Relaxed structures from a DFT study of interstitial C at the asymmetric 53° grain boundary (12 -10 -2 3)/(-4 -6 10 13) in hcp Ru

They can include metastable forms and reference structures, such as a clean host or a free molecule. Learned potentials proposed many of the starting structures, and made any amorphous part.

The boundary with its guest (C2Ru286), relaxed in r2SCAN:
288
Lattice="11.129 0 0.0029 1.6223 11.665 0.0071 -3.8757 6.0739 30.2642" pbc="T T T"
Ru 1.308 0.13 0.118
Ru 9.81 6.756 0.09
Ru 8.183 1.975 0.27
Ru 1.294 7.018 0.345
Ru 10.805 2.239 0.523
Ru 8.172 8.872 0.519
Ru 6.546 4.088 0.679
Ru 10.781 9.122 0.756
Ru 9.159 4.343 0.916
Ru 6.524 10.98 0.923
Ru 4.905 6.186 1.133
Ru 9.147 11.232 1.187
Ru 3.268 1.406 1.307
Ru 7.524 6.457 1.372
Ru 5.879 1.679 1.569
Ru 3.248 8.321 1.572
Ru 1.654 3.53 1.736
Ru 5.869 8.577 1.78
Ru 4.286 3.761 1.98
Ru 1.612 10.414 1.967
Ru 11.127 5.643 2.171
Ru 4.234 10.678 2.24
Ru 9.503 0.839 2.351
Ru 2.618 5.904 2.435
Ru 0.993 1.119 2.599
Ru 9.503 7.749 2.631
Ru 7.838 2.962 2.778
Ru 0.973 8.012 2.856
Ru 10.479 3.246 3
Ru 7.842 9.858 3.034
Ru 6.253 5.044 3.214
Ru 10.466 10.112 3.28
Ru 8.872 5.285 3.418
Ru 6.191 11.965 3.455
Ru 4.568 7.199 3.63
Ru 8.78 12.223 3.627
Ru 2.96 2.362 3.802
Ru 7.166 7.49 3.816
Ru 5.579 2.619 4.099
Ru 2.887 9.287 4.101
Ru 1.341 4.49 4.251
Ru 5.529 9.544 4.32
Ru 3.986 4.79 4.4
Ru 1.271 11.397 4.405
Ru 9.141 1.861 4.679
Ru 10.837 6.598 4.669
Ru 3.852 11.642 4.76
Ru 2.291 6.86 4.94
Ru 0.658 2.13 4.997
Ru 9.131 8.781 5.09
Ru 7.551 3.858 5.363
Ru 0.598 8.947 5.537
Ru 7.465 10.867 5.506
Ru 10.175 4.188 5.581
Ru 5.932 6.063 5.648
Ru 8.483 6.348 5.639
Ru 10.028 11.158 5.677
Ru 4.232 1.239 5.948
Ru 4.24 8.118 6.049
Ru 2.848 3.353 6.151
Ru 6.924 8.52 6.509
Ru 5.391 3.536 6.69
C 0.854 7.295 6.727
Ru 2.051 12.137 6.746
Ru 3.791 5.571 6.837
Ru 5.042 10.418 6.801
Ru 8.433 13.023 6.819
Ru 1.217 5.259 6.924
Ru 9.337 1.888 7.044
Ru 2.488 9.722 7.264
Ru 10.122 6.361 7.416
Ru 7.496 6.015 7.78
Ru 11.211 10.898 7.79
Ru 1.578 2.466 7.883
Ru 8.551 10.545 7.868
Ru 5.272 7.262 8.122
Ru -0.657 3.871 8.18
Ru 2.59 7.196 8.2
Ru 7.792 3.557 8.291
Ru 0.333 8.404 8.435
Ru 6.327 11.926 8.362
Ru 3.666 11.684 8.608
Ru 8.791 8.109 8.791
Ru 5.501 4.813 8.868
Ru 2.89 4.54 9.007
Ru 6.555 9.403 9.1
Ru 1.279 12.876 9.08
Ru 9.802 12.624 9.159
Ru 3.951 9.136 9.399
Ru 5.911 2.267 9.491
Ru 0.683 5.826 9.469
Ru 9.192 5.527 9.712
Ru 3.265 2.034 9.827
Ru 1.698 10.369 9.812
Ru 10.173 10.104 10.04
Ru 6.892 6.818 10.111
Ru 0.983 3.274 10.245
Ru 4.234 6.57 10.331
Ru 7.873 11.35 10.399
Ru 9.468 2.999 10.471
Ru 1.958 7.848 10.637
Ru 5.285 11.12 10.667
Ru 7.199 4.253 10.86
Ru 10.467 7.577 10.862
Ru 4.6 3.98 11.1
Ru 2.962 12.381 11.09
Ru 8.191 8.835 11.238
Ru 0.34 12.091 11.323
Ru 2.306 5.257 11.492
Ru 5.573 8.581 11.514
Ru 9.161 13.371 11.625
Ru -0.312 5.009 11.752
Ru 3.313 9.825 11.869
Ru 6.554 13.12 11.906
Ru 8.527 6.269 12.134
Ru 0.667 9.567 12.133
Ru 2.642 2.711 12.304
Ru 5.907 6.003 12.364
Ru 9.503 10.821 12.518
Ru 1.635 14.122 12.554
Ru 3.614 7.284 12.74
Ru 6.9 10.572 12.741
Ru 8.86 3.711 12.929
Ru 0.993 7.019 12.97
Ru 4.609 11.831 13.134
Ru 6.237 3.46 13.174
Ru 9.833 8.279 13.34
Ru 1.98 11.565 13.38
Ru 3.942 4.722 13.57
Ru 7.215 8.024 13.587
Ru 1.342 4.457 13.802
Ru -0.33 12.836 13.765
Ru 4.931 9.284 13.97
Ru 8.2 12.58 13.987
Ru -0.955 5.724 14.195
Ru 2.308 9.026 14.213
Ru 7.559 5.465 14.434
Ru 5.908 13.838 14.372
Ru 0.02 10.282 14.589
Ru 3.282 13.578 14.63
Ru 5.253 6.727 14.812
Ru 8.531 10.022 14.84
Ru -0.626 3.177 15.009
Ru 2.634 6.472 15.049
Ru 6.249 11.284 15.212
Ru 9.509 14.579 15.253
Ru 0.353 7.734 15.422
Ru 3.631 11.029 15.449
Ru 5.602 4.179 15.632
Ru 8.864 7.474 15.672
Ru 1.325 12.291 15.828
Ru 2.975 3.918 15.89
Ru 6.576 8.73 16.048
Ru 9.838 12.032 16.067
Ru 0.683 5.176 16.275
Ru 3.953 8.473 16.291
Ru 9.213 4.92 16.497
Ru 7.542 13.299 16.46
Ru 1.669 9.732 16.675
Ru 4.941 13.034 16.692
Ru 6.903 6.191 16.882
Ru -0.949 9.477 16.921
Ru 4.275 5.925 17.127
Ru 2.647 14.297 17.087
Ru 7.89 10.738 17.292
Ru 0.023 14.045 17.332
Ru 1.983 7.185 17.52
Ru 5.27 10.472 17.522
Ru 7.249 3.634 17.708
Ru -0.619 6.936 17.743
Ru 2.976 11.753 17.897
Ru 6.241 15.045 17.957
Ru 8.216 8.189 18.128
Ru 0.356 11.488 18.127
Ru 2.329 4.637 18.356
Ru 5.57 7.932 18.393
Ru 9.196 12.748 18.509
Ru -0.277 4.385 18.636
Ru 3.31 9.175 18.748
Ru 6.578 12.5 18.77
Ru 8.543 5.666 18.939
Ru 0.692 8.921 19.024
Ru 5.922 5.376 19.171
Ru 4.284 13.776 19.162
Ru -1.584 10.179 19.4
Ru 1.684 13.503 19.402
Ru 3.598 6.636 19.595
Ru 6.925 9.908 19.625
Ru -0.585 14.757 19.791
Ru 1.011 6.406 19.863
Ru 4.65 11.186 19.93
Ru 7.901 14.483 20.016
Ru -1.29 7.653 20.222
Ru 1.991 10.938 20.151
Ru 7.186 7.387 20.449
Ru 5.619 15.723 20.435
Ru -0.309 12.23 20.549
Ru 8.2 11.931 20.793
Ru 2.973 15.49 20.771
Ru 4.932 8.62 20.862
Ru -0.919 5.132 21.103
Ru 7.605 4.88 21.182
Ru 2.328 8.354 21.162
Ru 5.993 13.216 21.255
Ru 3.383 12.943 21.394
Ru 0.092 9.647 21.47
Ru 5.217 6.073 21.653
Ru 8.551 9.352 21.827
Ru 2.557 5.83 21.899
Ru 1.091 14.199 21.971
Ru 3.612 10.494 22.14
Ru 6.293 10.56 22.061
Ru 9.541 13.886 22.081
Ru 0.332 7.211 22.394
Ru 7.306 15.29 22.379
Ru -2.328 6.858 22.472
Ru 1.387 11.741 22.482
Ru -1.238 11.396 22.846
Ru 6.395 8.034 22.998
Ru -0.453 15.868 23.217
Ru 7.667 12.497 23.337
Ru 0.451 4.733 23.443
Ru 5.092 12.185 23.425
Ru 6.832 5.619 23.516
Ru 3.841 7.338 23.461
C 8.021 10.444 23.547
Ru 3.493 14.221 23.572
Ru 1.959 9.236 23.752
Ru 6.035 14.404 24.111
Ru 4.643 9.638 24.213
Ru 4.652 16.517 24.314
Ru -1.144 6.599 24.584
Ru 0.4 11.408 24.623
Ru 2.951 11.694 24.614
Ru 8.286 8.809 24.725
Ru -1.292 13.568 24.681
Ru 1.419 6.89 24.756
Ru 1.333 13.898 24.898
Ru -0.247 8.975 25.172
Ru 6.593 10.897 25.321
Ru 8.226 15.627 25.265
Ru 5.032 6.114 25.502
Ru -1.953 11.159 25.593
Ru -0.258 15.896 25.583
Ru 7.613 6.359 25.857
Ru 3.355 8.212 25.942
Ru 4.898 12.966 25.862
Ru 7.542 13.266 26.011
Ru 5.997 8.47 26.16
Ru 3.305 15.137 26.163
Ru 1.717 10.266 26.446
Ru 5.923 15.394 26.459
Ru 0.104 5.533 26.635
Ru 4.316 10.557 26.632
Ru 2.692 5.791 26.807
Ru 0.011 12.471 26.844
Ru -1.583 7.644 26.982
Ru 2.63 12.712 27.047
Ru 1.041 7.899 27.228
Ru -1.595 14.51 27.262
Ru 7.911 9.744 27.406
Ru 1.045 14.794 27.483
Ru -0.619 10.007 27.631
Ru 7.891 16.638 27.663
Ru 6.265 11.852 27.827
Ru -0.62 16.917 27.91
Ru 4.649 7.078 28.022
Ru -2.244 12.113 28.091
Ru 7.272 7.342 28.295
Ru 4.597 13.995 28.281
Ru 3.014 9.179 28.482
Ru 7.229 14.226 28.526
Ru 5.636 9.435 28.69
Ru 3.004 16.077 28.693
Ru 1.359 11.3 28.89
Ru 5.616 16.35 28.954
Ru -0.264 6.524 29.075
Ru 3.979 11.57 29.129
Ru 2.359 6.777 29.339
Ru -0.276 13.413 29.345
Ru -1.897 8.635 29.506
Ru 2.338 13.668 29.583
Ru 0.712 8.884 29.742
Ru -1.922 15.518 29.738
Ru 7.59 10.739 29.917
Ru 0.7 15.782 29.991
Ru 7.576 17.626 30.143
Ru -0.926 11.001 30.171

The clean boundary (Ru286), relaxed in r2SCAN:
286
Lattice="11.129 0 0 1.6223 11.665 0 -3.8516 6.0016 30.2251" pbc="T T T"
Ru 1.307 0.129 0.119
Ru 9.812 6.754 0.093
Ru 8.185 1.976 0.27
Ru 1.295 7.015 0.345
Ru 10.804 2.241 0.524
Ru 8.175 8.871 0.522
Ru 6.546 4.09 0.677
Ru 10.783 9.12 0.755
Ru 9.16 4.345 0.916
Ru 6.522 10.978 0.922
Ru 4.902 6.186 1.131
Ru 9.146 11.231 1.185
Ru 3.267 1.408 1.305
Ru 7.527 6.457 1.371
Ru 5.877 1.679 1.562
Ru 3.246 8.32 1.576
Ru 1.656 3.531 1.736
Ru 5.87 8.577 1.78
Ru 4.285 3.76 1.978
Ru 1.611 10.412 1.966
Ru 11.129 5.642 2.172
Ru 4.23 10.676 2.241
Ru 9.501 0.843 2.346
Ru 2.616 5.906 2.441
Ru 0.99 1.12 2.601
Ru 9.501 7.748 2.632
Ru 7.838 2.966 2.773
Ru 0.97 8.011 2.866
Ru 10.483 3.248 3.004
Ru 7.842 9.856 3.036
Ru 6.256 5.044 3.209
Ru 10.462 10.109 3.281
Ru 8.875 5.293 3.422
Ru 6.19 11.966 3.447
Ru 4.576 7.19 3.623
Ru 8.774 12.226 3.618
Ru 2.956 2.361 3.801
Ru 7.17 7.489 3.813
Ru 5.579 2.622 4.082
Ru 2.889 9.28 4.111
Ru 1.339 4.501 4.27
Ru 5.53 9.538 4.314
Ru 3.994 4.778 4.399
Ru 1.263 11.39 4.396
Ru 9.129 1.866 4.675
Ru 10.876 6.621 4.707
Ru 3.855 11.647 4.748
Ru 0.642 2.119 5.014
Ru 2.293 6.862 4.952
Ru 9.145 8.779 5.104
Ru 7.555 3.874 5.356
Ru 0.602 9.008 5.529
Ru 7.452 10.862 5.506
Ru 10.185 4.208 5.577
Ru 5.935 6.059 5.644
Ru 8.507 6.362 5.639
Ru 10.01 11.173 5.666
Ru 4.246 1.239 5.94
Ru 4.247 8.099 6.04
Ru 2.837 3.343 6.154
Ru 6.932 8.516 6.511
Ru 5.383 3.528 6.669
Ru 2.062 12.059 6.731
Ru 3.771 5.562 6.826
Ru 5.008 10.401 6.784
Ru 8.446 13.011 6.821
Ru 1.221 5.273 6.881
Ru 9.36 1.857 7.027
Ru 2.443 9.62 7.248
Ru 10.133 6.351 7.426
Ru 7.51 5.964 7.762
Ru 11.223 10.806 7.755
Ru 1.576 2.413 7.86
Ru 8.555 10.51 7.852
Ru 5.287 7.219 8.1
Ru -0.648 3.839 8.163
Ru 2.59 7.155 8.224
Ru 7.808 3.512 8.275
Ru 6.327 11.885 8.341
Ru 0.313 8.354 8.427
Ru 3.667 11.642 8.602
Ru 5.509 4.769 8.848
Ru 8.797 8.074 8.767
Ru 2.898 4.496 8.987
Ru 6.561 9.366 9.089
Ru 9.817 12.576 9.137
Ru 1.289 12.822 9.061
Ru 0.703 5.783 9.434
Ru 3.962 9.091 9.39
Ru 5.921 2.22 9.483
Ru 9.212 5.487 9.692
Ru 3.274 1.986 9.805
Ru 1.709 10.327 9.809
Ru 10.205 10.042 10.004
Ru 6.9 6.774 10.09
Ru 0.987 3.228 10.223
Ru 4.236 6.527 10.303
Ru 9.478 2.955 10.45
Ru 7.886 11.304 10.374
Ru 1.963 7.801 10.634
Ru 5.289 11.075 10.653
Ru 7.207 4.21 10.84
Ru 10.476 7.525 10.848
Ru 4.609 3.939 11.081
Ru 2.967 12.335 11.075
Ru 8.202 8.789 11.218
Ru 0.347 12.047 11.305
Ru 2.311 5.211 11.473
Ru 5.581 8.536 11.496
Ru 9.169 13.325 11.602
Ru -0.306 4.961 11.735
Ru 3.324 9.781 11.857
Ru 6.563 13.074 11.888
Ru 8.543 6.224 12.11
Ru 0.675 9.523 12.12
Ru 2.65 2.666 12.286
Ru 5.919 5.959 12.346
Ru 9.509 10.775 12.496
Ru 1.644 14.076 12.535
Ru 3.619 7.237 12.721
Ru 6.91 10.526 12.722
Ru 8.868 3.664 12.909
Ru 1 6.972 12.954
Ru 4.619 11.788 13.116
Ru 6.244 3.416 13.153
Ru 9.84 8.236 13.323
Ru 1.987 11.521 13.364
Ru 3.951 4.677 13.551
Ru 7.22 7.979 13.568
Ru -0.322 12.791 13.747
Ru 1.351 4.411 13.785
Ru 4.938 9.239 13.953
Ru 8.209 12.536 13.966
Ru -0.947 5.678 14.177
Ru 2.316 8.98 14.197
Ru 7.567 5.42 14.414
Ru 5.917 13.794 14.353
Ru 0.026 10.237 14.574
Ru 3.29 13.533 14.613
Ru 5.263 6.682 14.793
Ru 8.539 9.979 14.819
Ru -0.618 3.132 14.991
Ru 2.644 6.426 15.032
Ru 6.256 11.241 15.193
Ru 9.518 14.535 15.234
Ru 0.361 7.688 15.406
Ru 3.637 10.984 15.432
Ru 5.61 4.133 15.612
Ru 8.874 7.43 15.651
Ru 1.333 12.246 15.811
Ru 2.982 3.873 15.872
Ru 6.584 8.687 16.028
Ru 9.846 11.988 16.048
Ru 0.69 5.131 16.259
Ru 3.962 8.428 16.272
Ru 7.549 13.256 16.44
Ru 9.221 4.875 16.478
Ru 1.68 9.687 16.657
Ru 4.948 12.989 16.674
Ru 6.913 6.146 16.861
Ru -0.941 9.43 16.902
Ru 4.281 5.879 17.109
Ru 2.656 14.25 17.072
Ru 7.9 10.694 17.271
Ru 0.032 14.002 17.316
Ru 1.99 7.14 17.503
Ru 5.28 10.43 17.504
Ru 7.255 3.59 17.69
Ru -0.61 6.891 17.729
Ru 2.981 11.707 17.879
Ru 6.249 15.001 17.939
Ru 8.225 8.144 18.105
Ru 0.357 11.442 18.115
Ru 2.336 4.593 18.337
Ru 5.576 7.885 18.368
Ru 9.205 12.706 18.49
Ru -0.269 4.342 18.623
Ru 3.318 9.13 18.729
Ru 6.589 12.456 18.752
Ru 8.552 5.619 18.92
Ru 0.698 8.878 19.007
Ru 4.291 13.728 19.144
Ru 5.933 5.331 19.15
Ru -1.576 10.142 19.377
Ru 1.692 13.457 19.385
Ru 3.611 6.592 19.573
Ru 6.936 9.866 19.591
Ru -0.578 14.711 19.775
Ru 1.014 6.362 19.851
Ru 4.664 11.14 19.922
Ru 7.912 14.439 20.002
Ru 2 10.892 20.135
Ru -1.306 7.624 20.221
Ru 7.19 7.34 20.416
Ru 5.625 15.681 20.42
Ru -0.312 12.18 20.533
Ru 2.979 15.446 20.742
Ru 4.937 8.576 20.835
Ru 8.197 11.883 20.791
Ru -0.917 5.09 21.088
Ru 2.339 8.3 21.136
Ru 7.611 4.845 21.164
Ru 6.002 13.17 21.238
Ru 3.391 12.898 21.377
Ru 0.103 9.593 21.458
Ru 5.232 6.024 21.623
Ru 8.587 9.313 21.798
Ru 2.572 5.781 21.884
Ru 6.31 10.512 22.001
Ru 1.092 14.154 21.95
Ru 3.613 10.447 22.125
Ru 9.548 13.828 22.062
Ru 0.345 7.156 22.374
Ru 7.324 15.253 22.366
Ru -2.323 6.861 22.471
Ru 1.39 11.703 22.464
Ru -1.233 11.315 22.799
Ru 6.457 8.046 22.977
Ru -0.461 15.81 23.198
Ru 7.678 12.394 23.344
Ru 0.454 4.655 23.404
Ru 3.892 7.266 23.441
Ru 5.129 12.105 23.399
Ru 6.838 5.607 23.494
Ru 3.516 14.139 23.556
Ru 1.968 9.151 23.714
Ru 6.063 14.323 24.071
Ru 4.653 9.568 24.185
Ru 4.654 16.427 24.285
Ru -1.111 6.494 24.559
Ru 0.392 11.304 24.586
Ru 2.965 11.608 24.581
Ru -1.285 13.458 24.648
Ru 1.448 6.805 24.72
Ru 8.298 8.659 24.696
Ru 1.345 13.792 24.869
Ru -0.245 8.887 25.121
Ru 8.258 15.548 25.211
Ru 6.606 10.804 25.273
Ru 5.045 6.019 25.477
Ru -1.977 11.046 25.518
Ru -0.229 15.801 25.551
Ru 7.637 6.277 25.83
Ru 4.906 12.888 25.826
Ru 3.369 8.128 25.911
Ru 7.56 13.166 25.955
Ru 6.011 8.387 26.114
Ru 3.321 15.044 26.143
Ru 1.729 10.178 26.412
Ru 5.943 15.305 26.424
Ru 0.126 5.44 26.607
Ru 4.324 10.477 26.602
Ru 2.71 5.7 26.778
Ru 0.025 12.374 26.803
Ru -1.563 7.558 26.944
Ru 2.644 12.623 27.016
Ru 1.058 7.811 27.189
Ru -1.583 14.419 27.221
Ru 7.93 9.655 27.359
Ru 1.061 14.7 27.452
Ru -0.601 9.919 27.593
Ru 7.91 16.546 27.624
Ru 6.284 11.761 27.784
Ru -0.601 16.824 27.879
Ru 4.669 6.991 27.984
Ru -2.229 12.025 28.053
Ru 4.615 13.907 28.247
Ru 7.289 7.255 28.259
Ru 3.03 9.089 28.445
Ru 7.244 14.135 28.489
Ru 5.654 9.346 28.649
Ru 3.023 15.988 28.664
Ru 1.373 11.21 28.854
Ru 5.633 16.259 28.92
Ru -0.246 6.436 29.04
Ru 3.997 11.48 29.094
Ru 2.377 6.689 29.303
Ru -0.26 13.322 29.309
Ru -1.883 8.546 29.47
Ru 2.354 13.577 29.548
Ru 0.725 8.796 29.703
Ru -1.904 15.426 29.701
Ru 7.605 10.651 29.88
Ru 0.715 15.69 29.956
Ru -0.913 10.912 30.132
Ru 7.593 17.537 30.106
